Relaxed structures from a DFT study of a C dangling bond (backed by three Si) near the interface of SiO2 on the polar faces of 4H-SiC

They can include metastable forms and reference structures, such as a clean host or a free molecule. Learned potentials proposed many of the starting structures, and made any amorphous part.

A reaction's end (C91H10NO63Si120, net moment 1 μB), relaxed in r2SCAN:
285
Lattice="11.0972 0 0 -0.4268 11.089 0 -0.8096 0.6209 25.9901" pbc="T T T"
C 4.042 4.631 0.516
C 3.159 7.617 0.633
C 7.946 1.037 0.734
C 4.916 1.619 0.654
C 0.96 5.295 0.728
C 6.145 6.863 0.708
C 8.265 9.021 0.702
C 10.838 0.106 0.76
C 1.875 2.374 0.757
C 10.002 3.045 0.777
C 9.174 6.066 0.804
C 0.172 8.284 0.803
C 5.291 9.809 0.782
C 2.304 10.549 0.758
C 7.006 3.887 0.924
Si 3.613 2.891 1.238
Si 2.739 5.848 1.179
Si 6.577 2.154 1.35
Si 5.712 5.137 1.296
Si 4.864 8.081 1.338
Si 1.883 8.81 1.346
Si 7.022 10.314 1.268
Si 1.447 0.654 1.377
Si 0.595 3.572 1.379
Si 8.736 4.316 1.376
Si -0.236 6.58 1.434
Si 7.843 7.316 1.352
Si 9.972 9.494 1.376
Si 4.018 11.03 1.366
Si 9.621 1.36 1.489
C 2.739 5.839 3.131
C 6.581 2.14 3.245
C 3.61 2.892 3.165
C 5.714 5.11 3.206
C 7.867 7.313 3.234
C 4.867 8.068 3.221
C 1.895 8.799 3.234
C 7.024 10.306 3.19
C 4.023 11.028 3.244
C 1.458 0.663 3.258
C 9.591 1.383 3.325
C 0.61 3.603 3.259
C 8.73 4.354 3.262
C -0.23 6.567 3.288
C 9.99 9.516 3.258
Si 5.299 3.381 3.846
Si 2.331 4.12 3.823
Si 4.435 6.339 3.831
Si 6.582 8.565 3.838
Si 6.16 0.418 3.866
Si 3.174 1.173 3.858
Si 0.2 1.89 3.919
Si 8.289 2.628 3.888
Si 10.44 4.84 3.892
Si 7.429 5.589 3.855
Si 1.486 7.067 3.855
Si 9.573 7.799 3.889
Si 3.595 9.301 3.87
Si 0.609 10.021 3.881
Si 8.716 10.746 3.897
C 5.305 3.376 5.747
C 2.336 4.121 5.736
C 7.435 5.591 5.747
C 4.445 6.34 5.734
C 6.583 8.561 5.738
C 6.162 0.411 5.758
C 3.176 1.169 5.761
C 0.193 1.893 5.794
C 8.29 2.628 5.769
C 10.437 4.846 5.771
C 1.486 7.069 5.75
C 9.578 7.803 5.771
C 3.599 9.3 5.763
C 0.614 10.026 5.775
C 8.717 10.751 5.779
Si 1.474 0.665 6.406
Si 9.572 1.392 6.389
Si 6.579 2.134 6.381
Si 3.605 2.889 6.39
Si 0.633 3.624 6.385
Si 8.721 4.357 6.376
Si 5.723 5.107 6.365
Si 2.754 5.84 6.387
Si -0.223 6.575 6.376
Si 7.858 7.323 6.367
Si 4.878 8.064 6.376
Si 1.9 8.794 6.394
Si 10.004 9.528 6.402
Si 7.009 10.273 6.399
Si 4.029 11.022 6.395
C 5.722 5.11 8.248
C 7.858 7.331 8.242
C 1.474 0.669 8.296
C 9.572 1.39 8.261
C 6.577 2.126 8.264
C 3.609 2.884 8.29
C 0.64 3.627 8.263
C 8.727 4.356 8.253
C 2.754 5.84 8.285
C -0.217 6.58 8.252
C 4.882 8.063 8.271
C 1.902 8.796 8.284
C 10.007 9.534 8.286
C 7.01 10.278 8.291
C 4.029 11.02 8.291
Si 6.989 3.857 8.845
Si 9.158 6.113 8.835
Si 7.87 0.917 8.922
Si 4.878 1.651 8.945
Si 1.905 2.4 8.932
Si 10.035 3.106 8.858
Si 4.029 4.608 8.925
Si 1.048 5.345 8.918
Si 6.16 6.83 8.896
Si 3.184 7.565 8.924
Si 0.194 8.3 8.909
Si 8.293 9.045 8.91
Si 5.304 9.783 8.928
Si 2.327 10.522 8.923
Si -0.668 11.265 8.915
C 10.049 3.096 10.719
C 6.982 3.849 10.696
C 9.159 6.12 10.684
C 7.876 0.923 10.832
C 1.905 2.41 10.839
C 4.035 4.61 10.832
C 1.048 5.343 10.828
C 6.164 6.83 10.793
C 3.19 7.568 10.83
C 0.192 8.295 10.8
C 8.294 9.045 10.804
C 5.307 9.784 10.831
C 2.324 10.524 10.811
C -0.67 11.275 10.807
C 4.878 1.651 10.874
Si 8.73 4.355 11.114
Si 1.47 0.676 11.422
Si 5.769 5.093 11.401
Si -0.26 6.561 11.41
Si 7.88 7.3 11.4
Si 1.895 8.8 11.432
Si 10.012 9.543 11.408
Si 7.019 10.279 11.448
Si 9.585 1.427 11.463
Si 6.603 2.164 11.462
Si 3.599 2.902 11.511
Si 0.601 3.622 11.469
Si 2.761 5.844 11.466
Si 4.899 8.061 11.473
Si 4.019 10.998 11.488
C 8.738 4.34 12.838
C 1.476 0.678 13.279
C 5.814 5.082 13.281
C -0.286 6.535 13.313
C 7.9 7.272 13.297
C 1.878 8.797 13.309
C 10.017 9.56 13.278
C 7.022 10.279 13.334
C 9.584 1.455 13.441
C 6.618 2.177 13.396
C 0.565 3.627 13.424
C 2.782 5.86 13.371
C 4.919 8.057 13.415
C 4.019 10.981 13.408
C 3.583 2.923 13.474
Si 7.635 5.439 13.813
Si 8.354 2.881 13.897
Si 10.193 4.794 13.868
Si 4.553 6.301 13.934
Si 1.42 7.073 13.913
Si 9.596 7.817 13.862
Si 0.619 10.046 13.903
Si 8.729 10.781 13.939
Si 6.17 0.425 13.969
Si 3.165 1.149 13.973
Si 0.226 1.875 14.009
Si 5.348 3.415 13.98
Si 6.663 8.528 13.977
Si 3.558 9.216 14.047
Si 2.248 4.197 14.058
C 8.716 4.41 15.162
H 1.262 7.146 15.361
O 9.54 7.954 15.493
O 6.065 0.411 15.584
O 2.964 1.032 15.605
O 5.517 3.633 15.611
O 4.789 6.173 15.561
O 6.993 8.57 15.609
O 0.677 10.215 15.551
O 8.734 10.531 15.572
O 0.433 1.66 15.672
O 1.997 4.483 15.675
O 3.34 8.941 15.667
Si 8.49 9.021 16.143
Si 1.541 0.549 16.237
H 8.694 4.45 16.247
Si 5.201 4.931 16.536
Si 6.239 0.708 17.146
H 10.408 1.692 17.123
Si 2.412 5.133 17.112
O 2.447 6.751 17.113
Si 3.096 8.243 17.129
O 7.446 1.767 17.313
O 3.894 4.577 17.419
O 6.294 5.331 17.645
O 8.775 8.983 17.708
O 1.666 0.426 17.839
O 4.88 1.357 17.76
O 4.557 8.171 17.806
O 6.139 10.368 17.852
O 10.004 1.46 17.972
O 2.109 9.111 18.076
O 1.519 4.568 18.34
Si 8.611 2.142 18.372
O 8.79 3.764 18.441
O 9.041 6.495 18.637
Si 5.619 9.045 18.639
Si 8.434 7.978 18.923
Si 1.508 10.337 18.949
O 6.819 8.039 19.043
Si 4.617 2.199 19.128
O 5.625 3.426 19.245
O 3.07 2.63 19.294
Si 5.94 5.012 19.251
Si 8.791 5.075 19.397
Si 1.933 3.703 19.664
H 4.866 5.862 19.744
O 0.101 10.03 19.673
O 8.148 1.498 19.789
O 4.909 9.569 19.981
O 7.328 5.247 20.051
O 0.597 2.958 20.212
O 2.553 10.686 20.16
O 5.022 1.183 20.316
O 9.089 8.569 20.265
O 9.877 4.846 20.569
Si 4.104 10.777 20.667
Si -0.991 9.694 20.815
O 2.452 4.677 20.879
Si 8.681 1.178 21.276
Si -0.468 3.591 21.272
O 9.242 10.981 21.289
O 9.557 2.478 21.719
H 6.59 3.468 21.663
O 1.062 6.717 21.757
N 5.973 4.162 22.064
O -0.234 9.039 22.092
O 7.366 0.956 22.227
Si 1.669 5.267 22.174
O 4.546 10.667 22.225
H 6.566 4.903 22.415
O 0.427 4.231 22.486
Si 0.191 7.642 22.759
H 5.527 3.737 22.863
Si 5.633 11.533 23.074
O 9.963 6.79 23.192
O 2.541 5.534 23.515
O 5.206 1.575 23.832
O 8.825 4.469 24.099
O 1.122 7.909 24.064
O 9.725 2.023 24.317
O 4.046 3.683 24.258
O 3.921 8.148 24.273
O 6.659 8.242 24.283
O 2.378 10.098 24.337
O 8.702 10.363 24.334
O 6.162 10.663 24.316
O -0.015 11.237 24.332
O 2.61 1.558 24.368
O 5.092 5.959 24.362
Si 9.592 5.881 24.469
Si 3.666 5.176 24.628
Si 4.055 2.182 24.767
Si 5.312 7.499 24.835
Si 2.429 8.543 24.773
Si 7.307 9.664 24.839
Si 1.484 11.299 24.905
Si 9.616 11.622 24.886
Si 8.768 3.128 25.04
O 7.402 2.167 25.326
O -0.095 5.659 25.286
O 8.56 6.783 25.348
H 0.987 3.007 25.651
H -0.655 8.858 25.698
H 4.446 10.438 25.68

A reaction's end (C91H10NO63Si120, net moment 1 μB), relaxed in r2SCAN:
285
Lattice="11.0972 0 0 -0.4268 11.089 0 -0.8096 0.6209 25.9901" pbc="T T T"
C 4.067 4.62 0.494
C 4.937 1.621 0.646
C 3.18 7.618 0.619
C 7.132 3.818 0.7
C 0.995 5.296 0.736
C 6.174 6.846 0.684
C 8.281 9.013 0.701
C 10.847 0.12 0.768
C 7.958 0.945 0.792
C 1.887 2.373 0.754
C 9.991 3.048 0.791
C 9.202 6.042 0.823
C 0.189 8.283 0.793
C 5.309 9.792 0.797
C 2.312 10.56 0.751
Si 3.626 2.883 1.232
Si 5.776 5.094 1.224
Si 2.768 5.846 1.178
Si 6.618 2.117 1.349
Si 7.873 7.305 1.342
Si 4.885 8.063 1.333
Si 1.901 8.814 1.333
Si 7.036 10.275 1.325
Si 1.452 0.655 1.379
Si 0.598 3.565 1.368
Si -0.208 6.579 1.434
Si 9.99 9.502 1.364
Si 4.034 11.023 1.357
Si 9.629 1.353 1.5
Si 8.786 4.304 1.461
C 5.764 5.074 3.149
C 2.77 5.828 3.126
C 6.613 2.131 3.232
C 3.632 2.882 3.158
C 7.89 7.299 3.23
C 4.894 8.048 3.216
C 1.917 8.792 3.225
C 7.042 10.277 3.225
C 4.045 11.018 3.239
C 1.478 0.657 3.262
C 9.616 1.376 3.343
C 0.629 3.596 3.257
C 8.752 4.342 3.305
C -0.206 6.559 3.289
C 10.011 9.508 3.254
Si 5.326 3.365 3.831
Si 2.351 4.109 3.816
Si 4.473 6.312 3.806
Si 1.514 7.06 3.849
Si 6.605 8.544 3.849
Si 6.181 0.406 3.866
Si 3.194 1.161 3.855
Si 0.221 1.883 3.925
Si 8.316 2.611 3.905
Si 10.468 4.833 3.905
Si 7.454 5.579 3.858
Si 9.596 7.792 3.887
Si 3.619 9.287 3.862
Si 0.629 10.014 3.878
Si 8.741 10.736 3.905
C 5.327 3.365 5.737
C 2.356 4.109 5.731
C 7.452 5.581 5.749
C 4.473 6.32 5.718
C 1.509 7.059 5.747
C 6.603 8.544 5.745
C 6.181 0.402 5.758
C 3.197 1.157 5.76
C 0.214 1.884 5.801
C 8.308 2.615 5.782
C 10.46 4.836 5.78
C 9.598 7.793 5.772
C 3.622 9.286 5.759
C 0.634 10.015 5.775
C 8.738 10.739 5.787
Si 1.494 0.654 6.406
Si 9.593 1.38 6.395
Si 6.597 2.123 6.383
Si 3.626 2.878 6.385
Si 0.655 3.614 6.388
Si 8.741 4.347 6.379
Si 5.743 5.093 6.364
Si 2.778 5.827 6.378
Si -0.201 6.566 6.377
Si 7.879 7.311 6.371
Si 4.898 8.047 6.372
Si 1.921 8.784 6.391
Si 10.024 9.517 6.404
Si 7.028 10.261 6.4
Si 4.049 11.01 6.393
C 5.739 5.098 8.248
C 7.876 7.319 8.246
C 1.492 0.658 8.297
C 9.59 1.379 8.267
C 6.593 2.115 8.267
C 3.627 2.873 8.287
C 0.658 3.616 8.266
C 8.744 4.346 8.256
C 2.773 5.829 8.28
C -0.199 6.571 8.254
C 4.898 8.049 8.269
C 1.92 8.785 8.283
C 10.024 9.523 8.289
C 7.027 10.267 8.293
C 4.047 11.008 8.291
Si 7.005 3.846 8.847
Si 9.176 6.103 8.838
Si 7.886 0.906 8.924
Si 4.894 1.64 8.945
Si 1.923 2.389 8.931
Si 10.052 3.095 8.86
Si 4.046 4.596 8.923
Si 1.066 5.336 8.917
Si 6.177 6.818 8.896
Si 3.201 7.554 8.922
Si 0.211 8.29 8.911
Si 8.309 9.034 8.913
Si 5.321 9.771 8.927
Si 2.344 10.511 8.922
Si -0.651 11.254 8.917
C 10.062 3.086 10.722
C 6.996 3.838 10.699
C 9.174 6.109 10.688
C 7.889 0.912 10.835
C 1.919 2.399 10.837
C 4.049 4.599 10.831
C 1.063 5.334 10.828
C 6.177 6.819 10.795
C 3.204 7.558 10.829
C 0.205 8.286 10.802
C 8.307 9.035 10.809
C 5.321 9.773 10.833
C 2.338 10.514 10.812
C -0.657 11.264 10.809
C 4.891 1.64 10.875
Si 8.743 4.345 11.118
Si 1.483 0.665 11.42
Si 5.782 5.083 11.402
Si -0.246 6.552 11.412
Si 7.893 7.289 11.403
Si 1.908 8.79 11.431
Si 10.024 9.533 11.411
Si 9.598 1.416 11.464
Si 6.616 2.154 11.463
Si 3.612 2.891 11.509
Si 0.615 3.612 11.466
Si 2.775 5.834 11.464
Si 4.912 8.05 11.474
Si 7.031 10.269 11.453
Si 4.033 10.988 11.489
C 8.748 4.33 12.842
C 1.486 0.669 13.277
C 5.825 5.072 13.284
C -0.275 6.525 13.316
C 7.91 7.262 13.302
C 1.889 8.788 13.307
C 10.026 9.549 13.282
C 7.03 10.27 13.343
C 9.593 1.443 13.444
C 6.629 2.167 13.398
C 0.575 3.617 13.42
C 2.793 5.851 13.37
C 4.928 8.046 13.418
C 4.029 10.971 13.411
C 3.593 2.912 13.472
Si 7.646 5.429 13.817
Si 8.365 2.87 13.9
Si 10.205 4.784 13.869
Si 4.562 6.291 13.936
Si 1.431 7.064 13.912
Si 9.605 7.807 13.869
Si 0.628 10.037 13.901
Si 8.738 10.769 13.947
Si 6.177 0.418 13.978
Si 3.173 1.139 13.973
Si 0.234 1.867 14.004
Si 5.356 3.404 13.977
Si 6.671 8.518 13.981
Si 3.567 9.208 14.047
Si 2.256 4.187 14.052
C 8.729 4.397 15.168
H 1.273 7.14 15.359
O 9.544 7.942 15.502
O 0.681 10.209 15.548
O 6.06 0.42 15.595
O 2.967 1.024 15.605
O 5.515 3.617 15.61
O 4.794 6.158 15.568
O 6.993 8.559 15.616
O 8.741 10.514 15.581
O 0.436 1.657 15.666
O 1.999 4.478 15.668
O 3.341 8.937 15.667
Si 1.539 0.545 16.231
Si 8.491 9.004 16.152
H 8.709 4.438 16.254
Si 5.186 4.907 16.534
H 10.394 1.745 17.117
Si 2.399 5.13 17.106
O 2.45 6.746 17.111
Si 3.085 8.244 17.128
Si 6.216 0.747 17.155
O 7.443 1.784 17.318
O 3.879 4.561 17.422
O 4.878 1.465 17.742
O 6.273 5.281 17.665
O 8.752 8.958 17.721
O 4.541 8.181 17.815
O 1.23 11.512 17.831
O 6.069 10.411 17.889
O 10.004 1.521 17.974
O 2.087 9.107 18.07
O 1.487 4.577 18.322
Si 8.592 2.146 18.397
O 8.709 3.768 18.533
O 8.936 6.476 18.704
Si 5.575 9.073 18.666
Si 1.471 10.329 18.938
Si 8.391 7.985 18.958
Si 4.542 2.22 19.141
O 6.779 8.078 19.078
O 2.977 2.595 19.272
Si 5.871 5.045 19.259
O 5.471 3.491 19.424
Si 8.69 5.074 19.494
Si 1.867 3.698 19.646
O 0.047 10.028 19.627
H 4.823 5.945 19.728
O 8.129 1.442 19.781
O 4.847 9.56 20.012
O 7.214 5.235 20.147
O 0.51 3.002 20.192
O 2.49 10.672 20.172
O 4.959 1.168 20.285
O 9.068 8.568 20.291
O 9.784 4.871 20.657
Si 4.038 10.777 20.678
Si -1.001 9.698 20.812
O 2.435 4.652 20.859
Si 8.652 1.157 21.28
Si -0.531 3.601 21.301
O 9.235 10.976 21.303
O 9.512 2.464 21.713
O 1.062 6.709 21.727
Si 1.645 5.251 22.148
O -0.182 9.063 22.059
O 7.335 0.917 22.219
O 4.467 10.709 22.239
H 6.67 3.725 22.339
O 0.416 4.222 22.48
Si 0.234 7.67 22.738
Si 5.607 11.516 23.078
O 10.004 6.868 23.222
O 2.52 5.49 23.489
O 5.253 1.593 23.869
O 9.03 4.471 23.997
O 1.202 7.916 24.015
O 4.139 3.709 24.241
O 9.658 2.12 24.322
O 5.019 6.04 24.286
O 6.717 8.221 24.289
O 3.967 8.28 24.268
O 2.331 10.146 24.326
O 8.687 10.417 24.332
O 6.108 10.585 24.281
O -0.054 11.35 24.337
O 2.614 1.602 24.355
Si 9.679 5.879 24.454
Si 3.646 5.182 24.602
H 6.113 3.838 24.657
Si 4.062 2.197 24.759
H 6.97 5.18 24.837
Si 5.319 7.554 24.81
Si 2.455 8.597 24.762
Si 7.317 9.681 24.834
Si 9.982 0.638 24.883
Si 1.449 11.353 24.897
Si 8.599 3.215 25.043
N 6.824 4.264 25.252
O -0.015 5.713 25.287
O 7.568 1.814 25.396
O 8.557 6.665 25.359
H 0.984 3.002 25.65
H -0.643 8.862 25.687
H 4.497 10.433 25.694

A reaction's end (C91H10NO63Si120, net moment 1 μB), relaxed in HSE06:
285
Lattice="11.0972 0 0 -0.4268 11.089 0 -0.8096 0.6209 25.9901" pbc="T T T"
C 4.053 4.629 0.52
C 3.172 7.625 0.645
C 4.926 1.614 0.666
C 9.949 3.051 0.713
C 6.156 6.854 0.736
C 8.265 9.024 0.729
C 10.838 0.121 0.768
C 7.935 0.991 0.813
C 1.87 2.38 0.758
C 1.005 5.328 0.78
C 9.2 6.056 0.81
C 0.179 8.29 0.821
C 5.302 9.804 0.816
C 2.304 10.564 0.777
C 7.008 3.875 0.954
Si 3.613 2.889 1.245
Si 2.765 5.859 1.227
Si 0.564 3.579 1.342
Si 5.717 5.129 1.32
Si 7.026 10.305 1.334
Si 1.44 0.664 1.39
Si 6.584 2.136 1.396
Si 8.746 4.311 1.391
Si 7.865 7.309 1.363
Si 4.875 8.079 1.363
Si 1.891 8.819 1.358
Si 9.977 9.507 1.387
Si 4.023 11.028 1.383
Si 9.616 1.381 1.478
Si -0.222 6.589 1.47
C 3.612 2.893 3.17
C 0.603 3.61 3.242
C 5.718 5.109 3.225
C 2.76 5.845 3.16
C 7.877 7.31 3.246
C 4.875 8.066 3.242
C 1.902 8.803 3.246
C 7.026 10.296 3.234
C 1.46 0.668 3.269
C 9.599 1.393 3.329
C 6.577 2.141 3.28
C 8.732 4.353 3.278
C -0.226 6.574 3.315
C 9.995 9.522 3.269
C 4.027 11.029 3.26
Si 2.328 4.121 3.82
Si 6.162 0.416 3.889
Si 3.176 1.174 3.865
Si 0.2 1.899 3.919
Si 8.294 2.627 3.899
Si 5.299 3.382 3.863
Si 10.441 4.84 3.898
Si 7.436 5.587 3.866
Si 4.447 6.341 3.855
Si 1.495 7.072 3.868
Si 9.578 7.805 3.903
Si 6.591 8.56 3.859
Si 3.602 9.302 3.882
Si 0.613 10.026 3.888
Si 8.725 10.756 3.906
C 2.336 4.121 5.734
C 6.164 0.41 5.774
C 3.18 1.169 5.767
C 0.198 1.897 5.797
C 8.293 2.628 5.78
C 5.305 3.378 5.759
C 10.441 4.846 5.777
C 7.44 5.591 5.757
C 4.452 6.341 5.75
C 1.492 7.072 5.76
C 9.581 7.806 5.783
C 6.588 8.557 5.753
C 3.605 9.3 5.774
C 0.619 10.027 5.782
C 8.723 10.754 5.787
Si 1.477 0.667 6.407
Si 9.577 1.394 6.39
Si 6.582 2.134 6.386
Si 3.606 2.89 6.393
Si 0.636 3.625 6.385
Si 8.726 4.356 6.379
Si 5.728 5.107 6.373
Si 2.758 5.839 6.39
Si -0.219 6.576 6.377
Si 7.863 7.322 6.374
Si 4.883 8.064 6.386
Si 1.904 8.796 6.399
Si 10.008 9.531 6.406
Si 7.015 10.273 6.405
Si 4.032 11.023 6.401
C 7.861 7.33 8.247
C 1.477 0.669 8.296
C 9.576 1.389 8.262
C 6.58 2.124 8.267
C 3.611 2.884 8.291
C 0.644 3.626 8.263
C 8.731 4.355 8.257
C 5.726 5.11 8.253
C 2.757 5.838 8.286
C -0.213 6.579 8.252
C 4.886 8.063 8.277
C 1.905 8.795 8.287
C 10.01 9.534 8.289
C 7.014 10.277 8.295
C 4.032 11.019 8.295
Si 6.992 3.855 8.842
Si 9.162 6.112 8.831
Si 7.874 0.916 8.921
Si 4.881 1.651 8.944
Si 1.908 2.4 8.928
Si 10.04 3.103 8.853
Si 4.033 4.606 8.922
Si 1.052 5.344 8.915
Si 6.164 6.829 8.896
Si 3.187 7.563 8.922
Si 0.197 8.299 8.906
Si 8.296 9.044 8.909
Si 5.308 9.783 8.928
Si 2.33 10.521 8.921
Si -0.665 11.265 8.912
C 10.053 3.091 10.713
C 6.984 3.845 10.691
C 9.163 6.118 10.677
C 7.879 0.92 10.829
C 1.908 2.408 10.832
C 4.039 4.607 10.827
C 1.053 5.34 10.823
C 6.167 6.828 10.791
C 3.193 7.565 10.825
C 0.194 8.292 10.794
C 8.296 9.043 10.802
C 5.31 9.782 10.831
C 2.327 10.522 10.807
C -0.668 11.272 10.802
C 4.88 1.649 10.871
Si 8.733 4.351 11.095
Si 1.472 0.674 11.409
Si 5.772 5.09 11.392
Si -0.257 6.558 11.399
Si 7.883 7.296 11.391
Si 1.897 8.797 11.42
Si 10.014 9.54 11.398
Si 7.021 10.278 11.443
Si 9.587 1.423 11.456
Si 6.606 2.162 11.453
Si 3.602 2.9 11.5
Si 0.604 3.619 11.458
Si 2.766 5.841 11.456
Si 4.902 8.057 11.467
Si 4.023 10.996 11.481
C 8.741 4.335 12.818
C 1.477 0.676 13.264
C 5.82 5.077 13.271
C -0.283 6.528 13.299
C 7.903 7.265 13.285
C 1.879 8.793 13.292
C 10.018 9.555 13.266
C 7.022 10.277 13.331
C 9.584 1.449 13.432
C 6.622 2.175 13.384
C 0.566 3.624 13.41
C 2.787 5.856 13.36
C 4.921 8.052 13.407
C 4.022 10.977 13.402
C 3.585 2.92 13.458
Si 10.195 4.789 13.845
Si 7.641 5.432 13.793
Si 9.598 7.81 13.846
Si 8.358 2.878 13.875
Si 4.559 6.294 13.924
Si 1.423 7.068 13.894
Si 0.62 10.043 13.882
Si 8.731 10.771 13.931
Si 6.172 0.427 13.965
Si 3.164 1.146 13.955
Si 0.226 1.871 13.991
Si 5.35 3.411 13.96
Si 2.25 4.193 14.037
Si 6.666 8.522 13.961
Si 3.557 9.213 14.029
C 8.722 4.403 15.134
H 1.262 7.14 15.341
O 9.543 7.938 15.477
O 0.675 10.214 15.525
O 6.066 0.443 15.583
O 2.958 1.032 15.585
O 5.509 3.622 15.592
O 4.803 6.156 15.553
O 6.994 8.556 15.592
O 3.328 8.938 15.646
O 8.737 10.506 15.562
O 0.429 1.657 15.651
O 2.003 4.478 15.655
Si 8.49 8.996 16.125
Si 1.535 0.547 16.206
H 8.706 4.443 16.219
Si 5.188 4.907 16.519
Si 6.226 0.745 17.145
H 10.399 1.751 17.089
Si 2.403 5.134 17.087
O 2.444 6.748 17.082
Si 3.079 8.242 17.101
O 7.451 1.776 17.328
O 3.882 4.575 17.41
O 6.275 5.252 17.661
O 8.748 8.934 17.693
O 4.894 1.45 17.753
O 4.538 8.179 17.779
O 1.239 11.501 17.804
O 10.018 1.535 17.95
O 6.076 10.401 17.859
O 2.083 9.094 18.051
O 1.502 4.588 18.312
Si 8.61 2.146 18.389
O 8.725 3.767 18.531
Si 5.574 9.065 18.627
O 8.929 6.473 18.727
Si 8.384 7.987 18.943
Si 1.469 10.319 18.911
Si 4.537 2.204 19.143
O 6.774 8.073 19.055
O 2.976 2.59 19.25
Si 5.872 5.019 19.251
O 5.462 3.472 19.437
Si 8.694 5.064 19.499
Si 1.884 3.706 19.63
O 0.038 10.039 19.59
H 4.838 5.933 19.725
O 8.167 1.439 19.778
O 4.837 9.552 19.962
O 0.521 3.017 20.168
O 7.214 5.19 20.152
O 2.482 10.645 20.154
O 4.926 1.154 20.3
O 9.052 8.597 20.267
O 9.78 4.863 20.671
Si 4.03 10.747 20.657
O 2.473 4.646 20.841
Si -0.99 9.7 20.786
Si 8.675 1.15 21.278
Si -0.499 3.605 21.293
O 9.261 10.977 21.313
O 9.521 2.478 21.706
O 1.115 6.692 21.737
O -0.142 9.049 21.998
Si 1.707 5.238 22.15
O 7.332 0.919 22.195
O 4.503 10.629 22.203
O 0.475 4.205 22.454
H 7.578 3.84 22.737
Si 0.288 7.682 22.718
Si 5.611 11.461 23.049
O 10.062 6.909 23.24
O 2.601 5.461 23.482
H 6.436 2.948 23.562
N 7.177 3.639 23.647
O 5.2 1.531 23.8
H 6.721 4.501 23.95
O 1.259 7.972 23.971
O 9.331 4.486 24.099
O 9.55 1.967 24.267
O 4.192 3.685 24.275
O 3.981 8.199 24.305
O 6.714 8.207 24.339
O 6.158 10.595 24.275
O 2.619 1.604 24.385
O 5.113 5.976 24.356
O 2.407 10.157 24.387
O 8.721 10.332 24.37
O -0.022 11.317 24.35
Si 9.782 5.955 24.509
Si 3.701 5.157 24.636
Si 4.082 2.179 24.777
Si 2.487 8.595 24.79
Si 8.592 3.168 24.878
Si 5.341 7.506 24.87
Si 7.322 9.654 24.867
Si 1.478 11.345 24.928
Si 9.582 11.647 24.894
O 0.088 5.907 25.337
O 7.338 2.035 25.446
O 8.602 6.69 25.369
H 0.99 2.992 25.653
H -0.653 8.86 25.717
H 4.484 10.439 25.714
